Relaxed point defects in Sb2Se2S (R-3m)

Each is one defect in a periodic cell, named by the atoms that it adds and removes. Nearby atoms may have rearranged, and its site needn't be the most stable one. Unless it was free, the lattice is the bulk crystal's, which may come from another functional.

One interstitial H atom (HS10Sb20Se20, charge -1), loosely relaxed in r2SCAN+rVV10:
51
Lattice="9.9607 -3.4505 0 -3.9843 2.3003 -9.5197 0 13.802 0" pbc="T T T"
S 2.056 5.79 -9.504
Sb 2.024 8.02 -7.877
Sb 1.968 1.137 -7.83
Sb 5.988 1.185 -7.828
Sb 0.018 4.577 -7.846
Sb 3.979 4.591 -7.81
Sb -1.927 8.021 -7.775
Sb 0.069 11.47 -7.794
Sb 3.984 11.557 -7.8
Sb -1.978 14.999 -7.78
Sb 6.028 8.096 -6.749
Se 3.936 0.012 -6.259
Se 1.952 3.414 -6.267
Se -1.953 3.455 -6.263
Se 0.004 6.879 -6.271
Se 5.995 3.461 -6.223
Se 2.058 10.386 -6.243
Se -0.049 13.797 -6.231
Se 3.683 6.715 -6.139
Se -1.641 10.119 -6.074
Se 5.967 10.79 -6.073
H 5.973 8.061 -5.022
Se -0.008 2.266 -3.364
Se 3.993 2.306 -3.387
Se 6.004 -1.067 -3.347
Se 7.993 2.302 -3.318
Se 1.962 5.716 -3.304
Se 5.96 5.751 -3.338
Se 0.056 9.211 -3.27
Se 3.939 9.212 -3.297
Se 7.999 9.151 -3.324
Se 1.962 12.622 -3.319
Sb 3.953 4.597 -1.852
Sb 7.959 -2.278 -1.828
Sb 1.93 1.146 -1.811
Sb 5.952 1.134 -1.82
Sb 8.003 4.593 -1.695
Sb -0.03 4.658 -1.718
Sb 6.029 8.008 -1.727
Sb 1.988 8.103 -1.686
Sb 3.899 11.446 -1.738
Sb 0 11.482 -1.709
S 0.022 0.068 -0.051
S 9.908 3.436 -0.073
S 7.951 6.875 -0.05
S 2.03 10.321 -0.086
S 3.977 0.024 -0.022
S 7.942 -0.042 -0.024
S 1.968 3.422 -0.027
S 4.004 6.887 -0.003
S 5.962 10.33 -0.014

One Sb vacancy (S12Sb23Se24), relaxed in r2SCAN+D4:
59
Lattice="-11.956 0 0 -1.9927 -8.0533 -9.5823 -9.9633 -21.8589 -9.5823" pbc="T T T"
Sb -11.951 -27.621 -17.47
Sb -19.935 -27.514 -17.316
Sb -15.944 -27.501 -17.299
Se -19.967 -25.347 -15.839
Se -15.911 -25.343 -15.827
Se -11.957 -25.274 -15.831
Se -15.916 -23.058 -12.979
Se -19.947 -23.029 -12.983
Se -11.96 -23.046 -12.949
Se -17.932 -19.497 -12.855
Se -13.964 -19.511 -12.856
Se -9.946 -19.495 -12.888
Se -15.942 -16.148 -12.866
Se -11.966 -16.112 -12.896
Se -7.954 -16.099 -12.904
Sb -9.957 -17.26 -11.42
Sb -19.905 -20.704 -11.283
Sb -17.887 -17.273 -11.305
Sb -13.976 -17.253 -11.325
Sb -11.974 -13.816 -11.253
Sb -7.935 -13.809 -11.327
Sb -15.939 -20.654 -11.235
Sb -11.989 -20.678 -11.233
Sb -15.952 -13.778 -11.216
S -13.918 -21.839 -9.654
S -15.948 -18.489 -9.685
S -17.959 -21.865 -9.621
S -9.975 -21.779 -9.553
S -19.943 -18.519 -9.609
S -11.942 -18.501 -9.612
S -13.889 -14.862 -9.612
S -5.985 -14.855 -9.582
S -9.976 -14.821 -9.603
S -15.935 -11.565 -9.617
S -11.869 -11.549 -9.609
S -8.073 -11.504 -9.6
Sb -9.965 -12.678 -8.02
Sb -5.882 -12.782 -7.824
Sb -14.049 -12.741 -7.792
Sb -11.943 -9.19 -7.804
Sb -7.98 -9.174 -7.775
Sb -4.005 -9.192 -7.764
Sb -7.879 -16.153 -7.682
Sb -12.058 -16.133 -7.672
Se -12.045 -13.87 -6.251
Se -7.892 -13.886 -6.274
Se -15.948 -13.789 -6.332
Se -13.948 -10.316 -6.265
Se -9.949 -10.285 -6.287
Se -6.012 -10.286 -6.256
Se -11.964 -6.932 -6.272
Se -3.988 -6.934 -6.264
Se -7.977 -6.847 -6.213
Se -7.936 -4.6 -3.356
Se -11.998 -4.592 -3.314
Se -3.935 -4.635 -3.32
Sb -11.953 -2.323 -1.903
Sb -7.944 -2.342 -1.864
Sb -3.999 -2.29 -1.872

N in place of one Se atom (NS10Sb20Se19, charge -1), relaxed in r2SCAN+rVV10:
50
Lattice="9.9607 -3.4505 0 -3.9843 2.3003 -9.5197 0 13.802 0" pbc="T T T"
S -0.024 2.332 -9.509
S 3.999 2.337 -9.511
S 2.011 5.712 -9.511
S -1.961 5.759 -9.493
S 5.951 12.652 -9.498
Sb 6.021 1.141 -7.776
Sb 0.032 4.624 -7.792
Sb 4.019 4.603 -7.79
Sb 2.033 8.039 -7.814
Sb -1.951 8.059 -7.77
Sb 6.01 8.061 -7.804
Sb 0.006 11.487 -7.793
Sb 4.032 11.492 -7.788
Sb -2.002 14.96 -7.828
Sb 2.017 1.138 -7.69
Se 4.021 -0.033 -6.17
Se 2.008 3.449 -6.208
Se 5.985 3.434 -6.208
Se -2.008 3.452 -6.216
Se 0.03 6.923 -6.213
Se 3.989 6.914 -6.23
Se 1.984 10.336 -6.238
Se -1.996 10.361 -6.203
Se 5.966 10.388 -6.204
Se -0.013 13.799 -6.217
Se -0.079 2.359 -3.354
Se 4.062 9.218 -3.35
Se 1.989 12.726 -3.369
Se 3.927 2.246 -3.342
Se 8.025 2.26 -3.346
Se 5.986 5.695 -3.349
Se 2.038 5.774 -3.326
Se 0.027 9.228 -3.319
Se 7.9 9.216 -3.345
N 5.957 -1.154 -2.496
Sb 7.687 -2.164 -1.802
Sb 5.956 0.849 -1.794
Sb 1.899 1.157 -1.83
Sb 3.982 4.529 -1.791
Sb 7.963 4.536 -1.784
Sb -0.003 4.613 -1.813
Sb 5.971 8.018 -1.818
Sb 2.03 8.104 -1.775
Sb -0.002 11.556 -1.803
Sb 4.218 11.636 -1.809
S 0.02 6.932 -0.01
S 3.966 6.888 -0.007
S 8.007 6.889 -0.016
S 5.939 10.309 -0.008
S 1.994 10.384 -0.011

N in place of one Se atom (NS10Sb20Se19, charge +1), loosely relaxed in r2SCAN+rVV10:
50
Lattice="9.9607 -3.4505 0 -3.9843 2.3003 -9.5197 0 13.802 0" pbc="T T T"
S 3.93 9.363 -9.512
S -0.078 2.257 -9.443
S 1.918 12.678 -9.382
S 1.659 5.477 -9.284
S 4.171 2.215 -9.195
Sb 3.992 11.457 -7.851
Sb 1.992 1.1 -7.831
Sb 4.006 4.428 -7.783
Sb 0.088 11.549 -7.794
Sb -1.987 15.013 -7.802
Sb -1.997 8.044 -7.723
Sb 2.035 8.012 -7.737
Sb 5.958 7.993 -7.607
Sb 0.094 4.611 -7.544
Sb 5.899 1.087 -7.437
Se -0.03 13.732 -6.25
Se 4.023 6.943 -6.159
Se 5.939 10.247 -6.24
Se -2.06 10.281 -6.166
Se 1.949 10.327 -6.25
Se 3.882 -0.009 -6.138
Se 2.031 3.446 -6.127
Se 5.897 3.431 -6.107
Se 0.09 6.927 -6.125
Se 7.542 -0.195 -5.508
N 6.815 -0.649 -3.794
Se 0.205 2.206 -3.454
Se 7.888 9.344 -3.462
Se 4.065 2.098 -3.441
Se 7.982 2.521 -3.367
Se 6.051 5.886 -3.295
Se -0.088 9.086 -3.272
Se 3.841 9.221 -3.286
Se 1.945 12.64 -3.325
Se 2 5.779 -3.223
Sb 7.856 -1.953 -2.458
Sb 6.164 0.863 -2.424
Sb 7.908 4.676 -1.792
Sb 1.894 8.013 -1.767
Sb 5.905 8.11 -1.774
Sb 3.881 11.574 -1.757
Sb 2.067 1.082 -1.742
Sb -0.15 11.756 -1.723
Sb 3.976 4.544 -1.614
Sb 0.106 4.585 -1.608
S 2.003 3.503 -0.136
S 3.993 6.709 -0.078
S 2.137 10.744 -0.126
S -0.032 13.773 -0.105
S 0.057 6.679 -0.004

N in place of one Se atom (NS10Sb20Se19, atomic moments summing to 0.5 μB), relaxed in r2SCAN+rVV10:
50
Lattice="9.9607 -3.4505 0 -3.9843 2.3003 -9.5197 0 13.802 0" pbc="T T T"
S 3.958 9.327 -9.51
S -0.081 2.262 -9.424
S 1.915 12.668 -9.399
S 1.693 5.523 -9.311
S 4.171 2.227 -9.233
Sb 1.981 1.099 -7.84
Sb 3.966 4.451 -7.844
Sb 2.025 7.953 -7.808
Sb 0.068 11.527 -7.797
Sb 3.97 11.453 -7.826
Sb -2.019 15.009 -7.804
Sb -1.985 8.038 -7.731
Sb 5.977 8.03 -7.645
Sb -0.001 4.56 -7.525
Sb 5.921 1.093 -7.45
Se 1.933 10.329 -6.266
Se -0.008 13.723 -6.264
Se 1.978 3.448 -6.154
Se 0.058 6.912 -6.157
Se 4.025 6.935 -6.225
Se -2.053 10.299 -6.17
Se 5.888 10.269 -6.217
Se 3.895 -0.023 -6.147
Se 5.903 3.458 -6.146
Se 7.565 -0.188 -5.499
N 6.795 -0.621 -3.768
Se 4.079 2.143 -3.411
Se 0.179 2.206 -3.402
Se 8.007 2.515 -3.366
Se 7.907 9.335 -3.44
Se 6.039 5.857 -3.285
Se 3.891 9.218 -3.316
Se 1.99 12.64 -3.307
Se 2.003 5.789 -3.213
Se -0.082 9.109 -3.229
Sb 7.804 -1.956 -2.439
Sb 6.168 0.9 -2.38
Sb 5.919 8.116 -1.78
Sb 3.941 11.535 -1.799
Sb 2.065 1.082 -1.704
Sb 7.884 4.638 -1.738
Sb 1.91 8.032 -1.747
Sb -0.101 11.695 -1.684
Sb 4.009 4.538 -1.618
Sb 0.096 4.572 -1.608
S 2.004 3.503 -0.107
S 3.992 6.728 -0.067
S 2.129 10.733 -0.123
S 0.002 13.783 -0.075
S 0.037 6.73 -0.024

Mg in place of one Sb atom (MgS10Sb19Se20, charge +1), relaxed in r2SCAN+rVV10:
50
Lattice="9.9607 -3.4505 0 -3.9843 2.3003 -9.5197 0 13.802 0" pbc="T T T"
S 3.947 2.236 -9.465
S 1.955 5.729 -9.508
S -3.966 9.139 -9.493
S 3.974 9.469 -9.37
S -1.818 5.62 -9.32
Mg 1.858 1.078 -8.19
Sb -0.094 4.591 -7.753
Sb -1.924 8.117 -7.756
Sb 3.959 11.46 -7.815
Sb -0.001 11.563 -7.796
Sb -1.993 14.939 -7.761
Sb 5.848 1.187 -7.72
Sb 4.018 4.477 -7.701
Sb 2.004 7.998 -7.699
Sb 6.002 8.031 -7.718
Se 0.004 13.849 -6.41
Se 3.622 0.616 -6.187
Se 2.408 2.777 -6.197
Se -2.019 3.438 -6.184
Se 6.066 3.466 -6.215
Se -0.009 6.897 -6.188
Se 3.974 6.853 -6.155
Se 5.962 10.33 -6.242
Se -1.986 10.388 -6.195
Se 1.997 10.364 -6.235
Se 5.868 -1.088 -3.402
Se 3.954 9.178 -3.355
Se 1.95 12.664 -3.392
Se 0.022 2.324 -3.348
Se 1.994 5.718 -3.292
Se 6.032 5.727 -3.267
Se -0.038 9.179 -3.278
Se 7.96 9.232 -3.348
Se 4.068 2.342 -3.232
Se 8.06 2.357 -3.238
Sb 3.943 11.502 -1.852
Sb 7.941 -2.293 -1.784
Sb 1.941 1.116 -1.837
Sb 0.022 4.61 -1.761
Sb 5.926 8.086 -1.798
Sb -0.034 11.553 -1.789
Sb 5.908 1.118 -1.707
Sb 4.032 4.603 -1.665
Sb 7.98 4.589 -1.712
Sb 1.973 8.042 -1.72
S 9.868 -3.401 -0.144
S 4.054 -0.009 -0.012
S 4.008 6.908 -0.027
S 1.968 10.347 -0.009
S 5.98 10.428 -0.029

Mg in place of one Sb atom (MgS19Sb37Se38, charge -1), relaxed in r2SCAN+rVV10:
95
Lattice="-3.9843 9.2013 -9.5197 -13.945 3.4505 0 -3.9843 11.5016 9.5197" pbc="T T T"
Sb -15.955 11.487 -7.771
Sb -11.961 11.499 -7.772
Sb -7.985 11.494 -7.778
Se -3.988 6.895 -6.216
Se -13.957 10.349 -6.215
Se -5.991 10.339 -6.223
Se -9.954 10.357 -6.221
Se -15.944 13.789 -6.216
Se -11.955 13.786 -6.218
Se -7.962 13.827 -6.21
Se -5.955 5.743 -3.268
Se -9.947 5.756 -3.285
Se -15.944 9.196 -3.281
Se -11.955 9.206 -3.277
Se -7.967 9.217 -3.272
Se -3.989 9.205 -3.26
Se -9.923 12.631 -3.274
Se -5.974 12.646 -3.281
Se -13.959 12.669 -3.273
Se -15.94 16.081 -3.263
Se -11.992 16.083 -3.325
Se -7.935 16.115 -3.293
Sb -3.96 4.575 -1.763
Sb -7.975 11.52 -1.763
Sb -13.916 14.962 -1.774
Sb -11.945 18.405 -1.756
Sb -7.951 18.413 -1.766
Sb -11.917 4.613 -1.739
Sb -7.934 4.606 -1.723
Sb -13.93 8.045 -1.723
Sb -9.939 8.077 -1.727
Sb -5.938 8.068 -1.666
Sb -15.933 11.51 -1.694
Sb -11.943 11.492 -1.691
Sb -17.92 14.94 -1.685
Sb -9.929 14.953 -1.698
Sb -5.963 14.962 -1.734
Sb -15.908 18.408 -1.725
S -0.01 0.008 0.001
S -9.96 3.443 0.01
S -5.991 3.398 -0.016
S -1.976 3.399 -0.011
S -11.954 6.885 0.007
S -7.968 6.897 0.017
S -13.934 10.359 0
S -9.993 10.357 -0.02
S -11.881 13.802 0.005
S -8.008 13.841 -0.023
S -9.959 17.236 0.009
S -17.92 17.25 0.016
S -13.901 17.293 0.002
S -19.922 20.7 0.009
S -15.916 20.702 -0.005
S -11.943 20.7 0.006
S -3.994 7.052 0.081
S -5.857 10.255 0.093
S -16.046 13.731 0.078
Mg -3.988 9.189 1.6
Sb -13.97 5.744 1.741
Sb -9.974 12.628 1.745
Sb -11.982 16.074 1.733
Sb -7.984 16.082 1.739
Sb -13.962 19.524 1.744
Sb -9.978 19.528 1.748
Sb -9.977 5.739 1.762
Sb -5.982 5.809 1.786
Sb -11.96 9.187 1.765
Sb -7.921 9.165 1.782
Sb -15.965 9.251 1.774
Sb -14.018 12.616 1.779
Sb -5.942 12.587 1.778
Sb -16.003 16.052 1.775
Sb -17.952 19.532 1.763
Se -5.938 8.061 3.243
Se -15.998 11.523 3.213
Se -17.935 14.876 3.209
Se -9.976 8.035 3.304
Se -13.953 8.05 3.3
Se -11.945 11.489 3.305
Se -7.931 11.476 3.321
Se -13.962 14.931 3.309
Se -9.961 14.936 3.292
Se -5.968 14.941 3.299
Se -15.939 18.4 3.307
Se -11.949 18.384 3.299
Se -13.924 10.343 6.241
Se -9.956 10.339 6.226
Se -5.954 10.349 6.211
Se -15.921 13.8 6.222
Se -11.951 13.799 6.241
Se -7.96 13.844 6.236
Se -17.907 17.264 6.238
Sb -13.932 12.652 7.788
Sb -9.954 12.664 7.812
Sb -5.931 12.657 7.805

Pb in place of one Sb atom (PbS10Sb19Se20, charge -1), relaxed in r2SCAN+rVV10:
50
Lattice="9.9607 -3.4505 0 -3.9843 2.3003 -9.5197 0 13.802 0" pbc="T T T"
S -1.96 12.693 -9.505
S -3.98 16.099 -9.514
Sb -2.014 8.032 -7.808
Sb 5.995 8.034 -7.815
Sb 2.007 8.077 -7.808
Sb -1.952 14.909 -7.783
Sb 6.02 1.105 -7.735
Pb 2.031 1.168 -7.676
Sb 0.044 4.637 -7.703
Sb 3.975 4.618 -7.728
Sb -0.006 11.515 -7.739
Sb 4.038 11.518 -7.701
Se 5.946 3.444 -6.198
Se -1.939 3.462 -6.192
Se -0.038 6.924 -6.219
Se 4.011 6.93 -6.234
Se -2.021 10.306 -6.229
Se 5.965 10.314 -6.22
Se 1.994 10.37 -6.192
Se -0.152 13.687 -6.153
Se 4.174 -0.12 -6.116
Se 1.982 3.674 -6.094
Se 6.009 -1.146 -3.285
Se -0.023 2.301 -3.322
Se 3.977 2.265 -3.339
Se 7.945 2.285 -3.329
Se 5.979 5.732 -3.329
Se 2.016 5.809 -3.329
Se 0.009 9.21 -3.341
Se 3.996 9.193 -3.323
Se 7.951 9.183 -3.299
Se 1.963 12.66 -3.325
Sb 1.983 1.143 -1.751
Sb 5.958 1.144 -1.765
Sb -0.039 4.573 -1.75
Sb 3.951 4.605 -1.769
Sb 7.929 4.594 -1.769
Sb 1.971 8.035 -1.784
Sb -0.021 11.506 -1.781
Sb 7.959 -2.294 -1.714
Sb 5.942 8.061 -1.747
Sb 3.981 11.499 -1.721
S 3.942 -0.017 -0.053
S 8.018 0.013 -0.07
S 5.942 10.329 -0.068
S 1.975 3.452 -0.036
S 5.99 3.501 -0.007
S 3.97 6.847 -0.032
S 0 6.903 -0.013
S 7.95 6.861 -0.013

Pb in place of one Sb atom (PbS10Sb19Se20, charge +1), loosely relaxed in r2SCAN+rVV10:
50
Lattice="9.9607 -3.4505 0 -3.9843 2.3003 -9.5197 0 13.802 0" pbc="T T T"
S 2.314 13.594 -9.025
S 3.317 1.594 -8.843
Sb 1.961 8.034 -7.971
Sb -2.064 7.992 -7.903
Sb 5.96 8.004 -7.946
Sb -2.001 14.905 -7.882
Sb 5.949 1.044 -7.823
Sb 3.998 11.503 -7.825
Sb 3.956 4.51 -7.712
Sb 0.052 4.608 -7.727
Sb 0.075 11.537 -7.728
Se 4.025 6.79 -6.411
Se -0.095 6.912 -6.362
Se 5.862 10.163 -6.372
Se -1.852 10.275 -6.404
Se -1.87 3.494 -6.291
Se 5.885 3.473 -6.199
Se 1.996 10.505 -6.234
Se 4.659 -0.444 -6.07
Pb 2.116 1.1 -6.088
Se -0.45 13.515 -6.121
Se 1.985 4.005 -5.974
Se 0.095 2.197 -3.507
Se 7.912 2.221 -3.452
Se 4.118 2.125 -3.38
Se 3.904 9.09 -3.403
Se 0.072 9.282 -3.384
Se 6.055 -1.152 -3.277
Se 1.729 5.782 -3.27
Se 6.057 6.099 -3.325
Se 7.861 9.355 -3.314
Se 2.16 12.588 -3.29
Sb 8.136 -2.226 -1.869
Sb 6.017 1.119 -1.88
Sb -0.155 4.621 -1.842
Sb 7.929 4.699 -1.817
Sb 1.896 8.058 -1.817
Sb 5.857 8.217 -1.842
Sb 0.035 11.501 -1.802
Sb 2.102 1.106 -1.721
Sb 3.933 4.625 -1.691
Sb 4.024 11.558 -1.631
S 9.827 3.374 -0.194
S 2.127 3.473 -0.199
S 3.882 -0.125 -0.119
S 5.955 3.699 -0.119
S 3.948 6.713 -0.098
S 8.046 6.764 -0.133
S 1.922 10.476 -0.101
S 0.084 0.042 -0.038

Zn in place of one Sb atom (S10Sb19Se20Zn, charge -1), relaxed in r2SCAN+rVV10:
50
Lattice="9.9607 -3.4505 0 -3.9843 2.3003 -9.5197 0 13.802 0" pbc="T T T"
S 2.009 5.779 -9.503
S -1.997 12.663 -9.514
S 1.968 13.111 -9.279
Sb 5.963 1.133 -7.765
Sb 0.035 4.505 -7.808
Sb 3.967 4.51 -7.815
Sb -1.957 8.024 -7.762
Sb 2.023 8.007 -7.755
Sb 5.984 8.017 -7.804
Sb -1.964 14.934 -7.776
Sb 0.037 11.539 -7.745
Sb 4.001 11.534 -7.745
Zn 1.978 0.848 -7.407
Se 1.976 3.183 -6.446
Se 4.02 -0.038 -6.232
Se -1.981 3.441 -6.216
Se 5.94 3.433 -6.202
Se 0.02 6.857 -6.213
Se 3.97 6.869 -6.219
Se -1.945 10.325 -6.23
Se 2.014 10.386 -6.19
Se 5.941 10.366 -6.231
Se -0.051 13.741 -6.212
Se 3.981 2.3 -3.361
Se 2.062 5.786 -3.365
Se 5.961 -1.12 -3.307
Se -0.079 2.331 -3.343
Se 7.919 2.316 -3.343
Se 6.015 5.898 -3.261
Se 0.019 9.2 -3.323
Se 4.054 9.22 -3.266
Se 7.939 9.221 -3.273
Se 1.99 12.645 -3.308
Sb 5.932 1.187 -1.81
Sb -0.076 4.551 -1.766
Sb 1.998 8.016 -1.775
Sb -0.003 11.503 -1.752
Sb 7.947 -2.232 -1.715
Sb 1.995 1.14 -1.743
Sb 3.907 4.633 -1.748
Sb 7.985 4.614 -1.722
Sb 5.974 8.072 -1.731
Sb 3.99 11.558 -1.67
S 3.886 0.042 -0.072
S 8.054 0.049 -0.087
S 1.983 3.464 -0.071
S 0.012 0.02 -0.023
S 3.932 6.824 -0.033
S 8.022 6.819 -0.002
S 0.011 6.916 -0.005

Zn in place of one Sb atom (S10Sb19Se20Zn, charge +1), loosely relaxed in r2SCAN+rVV10:
50
Lattice="9.9607 -3.4505 0 -3.9843 2.3003 -9.5197 0 13.802 0" pbc="T T T"
S 3.74 1.81 -9.372
S -3.892 2.344 -9.402
S 2.323 0.357 -9.031
Sb 5.941 8.028 -7.973
Sb -1.949 8.047 -7.834
Sb 2 7.967 -7.826
Sb -2.026 14.979 -7.764
Sb 5.939 1.118 -7.748
Sb 0.039 4.531 -7.717
Sb 3.975 4.488 -7.672
Sb 3.991 11.652 -7.737
Sb 0.19 11.539 -7.628
Zn 1.996 1.012 -6.816
Se -1.744 10.331 -6.352
Se 3.893 6.742 -6.272
Se -0.035 6.82 -6.258
Se 5.85 10.435 -6.308
Se -1.946 3.389 -6.204
Se 2.01 3.388 -6.169
Se 5.94 3.537 -6.161
Se 2.062 10.368 -6.172
Se 4.163 -0.035 -6.077
Se -0.029 13.671 -6.062
Se 7.92 9.157 -3.552
Se -0.125 2.318 -3.479
Se 4.044 2.194 -3.352
Se 7.891 2.267 -3.425
Se 3.989 9.159 -3.369
Se 5.94 -1.172 -3.339
Se 1.759 5.644 -3.307
Se 6.038 5.983 -3.291
Se 0.024 9.209 -3.34
Se 2.128 12.51 -3.256
Sb 8.008 -2.391 -2.062
Sb 5.946 1.168 -1.871
Sb -0.162 4.523 -1.94
Sb 5.95 8.19 -1.921
Sb 0.043 11.422 -1.815
Sb 2.077 1.116 -1.657
Sb 3.909 4.584 -1.652
Sb 7.942 4.67 -1.746
Sb 1.929 7.997 -1.742
Sb 4.022 11.521 -1.686
S 3.822 -0.002 -0.189
S 2.093 3.41 -0.118
S 5.905 3.559 -0.054
S 3.945 6.768 -0.08
S 1.836 10.284 -0.098
S 8.056 6.745 -0.004
S 0 6.992 -0.045

Bi in place of one Se atom (BiS10Sb20Se19, charge -1), loosely relaxed in r2SCAN+rVV10:
50
Lattice="9.9607 -3.4505 0 -3.9843 2.3003 -9.5197 0 13.802 0" pbc="T T T"
S -0.003 2.326 -9.516
S 4.017 2.286 -9.514
S 5.957 5.708 -9.513
S 3.976 9.231 -9.485
S 2.015 12.618 -9.464
S -3.86 2.264 -9.449
S 2.009 5.885 -9.397
S -2.062 12.583 -9.414
Sb 1.97 1.165 -7.83
Sb 5.96 1.165 -7.82
Sb 0.033 4.58 -7.797
Sb 3.993 4.621 -7.769
Sb 6.059 8.049 -7.759
Sb 3.964 11.508 -7.778
Sb -1.982 14.959 -7.808
Sb -1.956 8.049 -7.712
Sb 2.046 8.001 -7.731
Sb 0.081 11.531 -7.708
Se 3.947 0.077 -6.256
Se -1.976 3.442 -6.22
Se 1.945 3.44 -6.228
Se 5.982 3.454 -6.209
Se 3.943 6.837 -6.166
Se -0.011 6.882 -6.181
Se -1.982 10.328 -6.168
Se 6.01 10.312 -6.207
Se 2.046 10.434 -6.151
Se 0.068 13.786 -6.193
Bi 5.982 -1.164 -3.779
Se 0.042 2.289 -3.322
Se 3.959 2.338 -3.339
Se 7.973 2.362 -3.32
Se 1.996 5.757 -3.275
Se 5.977 5.768 -3.292
Se 0.004 9.2 -3.281
Se 3.961 9.172 -3.296
Se 8.014 9.162 -3.314
Se 1.974 12.637 -3.311
Sb 7.95 -2.303 -1.884
Sb 5.935 1.146 -1.913
Sb 3.969 11.519 -1.868
Sb 1.967 1.147 -1.73
Sb -0.026 4.595 -1.696
Sb 3.963 4.625 -1.728
Sb 7.943 4.605 -1.735
Sb 1.983 8.047 -1.699
Sb 5.96 8.053 -1.698
Sb -0.015 11.488 -1.707
S 1.963 3.462 -0.043
S 4.004 6.894 -0.021

Bi in place of one Se atom (BiS10Sb20Se19, charge +1), loosely relaxed in r2SCAN+rVV10:
50
Lattice="9.9607 -3.4505 0 -3.9843 2.3003 -9.5197 0 13.802 0" pbc="T T T"
S 3.967 2.18 -9.504
S 0.013 9.226 -9.488
S 3.952 9.333 -9.453
S -2.098 12.661 -9.452
S 2.101 12.665 -9.471
S 2.029 5.922 -9.394
S 0.201 2.176 -9.346
Sb 1.946 1.215 -7.84
Sb 0.067 4.63 -7.77
Sb 2.031 8.005 -7.765
Sb 6.044 8.032 -7.827
Sb 0.04 11.48 -7.766
Sb -1.955 14.884 -7.784
Sb 4.005 4.632 -7.733
Sb -1.936 8.056 -7.725
Sb 3.916 11.467 -7.735
Sb 5.996 1.195 -7.604
Se 6.003 10.192 -6.254
Se -1.887 3.476 -6.215
Se 1.92 3.49 -6.225
Se 3.962 6.829 -6.19
Se -0.004 6.892 -6.189
Se -1.962 10.349 -6.217
Se 1.933 10.466 -6.156
Se -0.109 13.83 -6.233
Se 5.993 3.498 -6.149
Se 4.187 -0.031 -5.903
Bi 5.965 -1.114 -3.956
Se 7.962 2.401 -3.35
Se 3.917 9.132 -3.398
Se 1.939 12.659 -3.358
Se 0.113 2.186 -3.256
Se 3.966 2.397 -3.321
Se 1.983 5.756 -3.264
Se 5.963 5.777 -3.285
Se 0.008 9.164 -3.33
Se 7.974 9.18 -3.286
Sb 5.986 1.163 -1.966
Sb 3.951 11.47 -2.048
Sb 2.005 1.175 -1.767
Sb 7.95 4.582 -1.774
Sb 1.975 8.034 -1.756
Sb -0.031 11.445 -1.771
Sb 3.972 4.652 -1.703
Sb 5.982 8.072 -1.746
Sb 8.05 -2.354 -1.619
Sb 0.025 4.604 -1.63
S 9.784 -3.358 -0.142
S 9.923 3.329 -0.041
S 1.896 3.468 -0.026

Bi in place of one Se atom (BiS10Sb20Se19, atomic moments summing to 0.7 μB), loosely relaxed in r2SCAN+rVV10:
50
Lattice="9.9607 -3.4505 0 -3.9843 2.3003 -9.5197 0 13.802 0" pbc="T T T"
S -3.895 2.278 -9.475
S 0.011 2.299 -9.488
S 3.967 9.247 -9.481
S 2.051 12.644 -9.47
S 2.003 5.886 -9.408
S -2.093 12.603 -9.45
Sb 1.961 1.161 -7.805
Sb 5.964 1.171 -7.801
Sb 0.039 4.598 -7.793
Sb 3.992 4.619 -7.767
Sb 6.042 8.042 -7.781
Sb 3.957 11.506 -7.784
Sb -1.987 14.944 -7.795
Sb -1.954 8.049 -7.708
Sb 2.026 8.005 -7.746
Sb 0.064 11.519 -7.73
Se 3.964 0.069 -6.205
Se -1.984 3.438 -6.237
Se 1.938 3.433 -6.224
Se 5.988 3.465 -6.202
Se 3.936 6.829 -6.182
Se -0.014 6.881 -6.179
Se -1.964 10.348 -6.187
Se 5.994 10.278 -6.21
Se 2.004 10.441 -6.167
Se 0.043 13.793 -6.189
Bi 5.965 -1.147 -3.79
Se 0.057 2.263 -3.308
Se 3.988 2.339 -3.309
Se 7.982 2.365 -3.311
Se 1.988 5.748 -3.279
Se 5.976 5.776 -3.301
Se -0.002 9.192 -3.296
Se 3.947 9.172 -3.314
Se 8.014 9.197 -3.306
Se 1.987 12.638 -3.305
Sb 5.978 1.151 -1.868
Sb 3.976 11.501 -1.866
Sb 7.991 -2.29 -1.848
Sb 1.995 1.141 -1.721
Sb -0.003 4.605 -1.694
Sb 3.973 4.634 -1.726
Sb 7.945 4.612 -1.735
Sb 1.979 8.044 -1.714
Sb 5.967 8.062 -1.722
Sb -0.004 11.474 -1.724
S 7.977 -0.064 -0.011
S 9.927 3.384 -0.003
S 1.964 3.455 -0.031
S 4.017 6.924 -0.014

V in place of one Sb atom (S10Sb19Se20V, charge +2), loosely relaxed in r2SCAN+rVV10:
50
Lattice="9.9607 -3.4505 0 -3.9843 2.3003 -9.5197 0 13.802 0" pbc="T T T"
S 1.932 5.775 -9.507
S 0.296 2.115 -9.348
S 3.66 2.103 -9.323
S 1.965 12.99 -9.334
V 1.983 1.152 -8.115
Sb 2.022 8.044 -7.768
Sb 6.013 8.046 -7.789
Sb -1.958 8.055 -7.765
Sb 3.994 11.554 -7.754
Sb 5.927 1.112 -7.727
Sb 0.063 4.59 -7.74
Sb 3.969 4.557 -7.689
Sb 0.044 11.541 -7.717
Sb -1.934 14.956 -7.741
Se 3.783 0.112 -6.418
Se 2 3.173 -6.412
Se 0.212 13.934 -6.41
Se -2.039 3.43 -6.207
Se 5.952 3.443 -6.193
Se -0.006 6.841 -6.21
Se 3.955 6.812 -6.195
Se -1.942 10.374 -6.218
Se 2.016 10.377 -6.189
Se 5.981 10.417 -6.245
Se 5.976 -1.129 -3.357
Se 4.011 2.282 -3.314
Se 7.946 2.275 -3.3
Se 1.86 5.668 -3.271
Se 6.007 5.883 -3.308
Se -0.012 9.199 -3.306
Se 4.013 9.231 -3.334
Se 8.008 9.264 -3.346
Se 2.022 12.644 -3.313
Se 0.06 2.268 -3.23
Sb 7.958 -2.325 -1.767
Sb 5.967 1.162 -1.8
Sb 5.972 8.044 -1.805
Sb 3.988 11.492 -1.815
Sb 1.981 1.151 -1.733
Sb 3.948 4.591 -1.665
Sb -0.007 4.666 -1.705
Sb 7.952 4.657 -1.73
Sb 1.957 8.072 -1.712
Sb -0.004 11.497 -1.744
S -0.007 0.014 -0.023
S 2.051 3.493 -0.032
S 3.994 6.891 -0.013
S 7.981 6.854 -0.01
S 0.039 6.96 0
S 1.961 10.307 -0.018
